Relaxed crystal structures

Ca3Dy2O6 (C2/m), relaxed in r2SCAN:
{"group": "C2/m", "cell": {"a": 5.907, "b": 10.121, "c": 5.833, "beta": 109.88}, "sites": [["Dy", "4g", 0, 0.1694, 0], ["Ca", "2c", 0, 0, 0.5], ["Ca", "4h", 0, 0.6562, 0.5], ["O", "4i", 0.2135, 0, 0.2504], ["O", "8j", 0.2718, 0.3131, 0.2495]]}

Ca3Dy2O6 (C2/m), relaxed in r2SCAN:
{"group": "C2/m", "cell": {"a": 5.826, "b": 10.299, "c": 5.801, "beta": 108.38}, "sites": [["Ca", "4g", 0, 0.1651, 0], ["Ca", "2c", 0, 0, 0.5], ["Dy", "4h", 0, 0.6607, 0.5], ["O", "4i", 0.248, 0, 0.2757], ["O", "8j", 0.2651, 0.3144, 0.2741]]}

DyUO4 (Fd-3m), relaxed in r2SCAN:
{"group": "Fd-3m", "origin": 2, "cell": {"a": 10.691}, "sites": [["Dy", "16d", 0.5, 0.5, 0.5], ["U", "16c", 0, 0, 0], ["O", "48f", 0.3624, 0.125, 0.125], ["O", "8b", 0.375, 0.375, 0.375], ["O", "8a", 0.125, 0.125, 0.125]]}
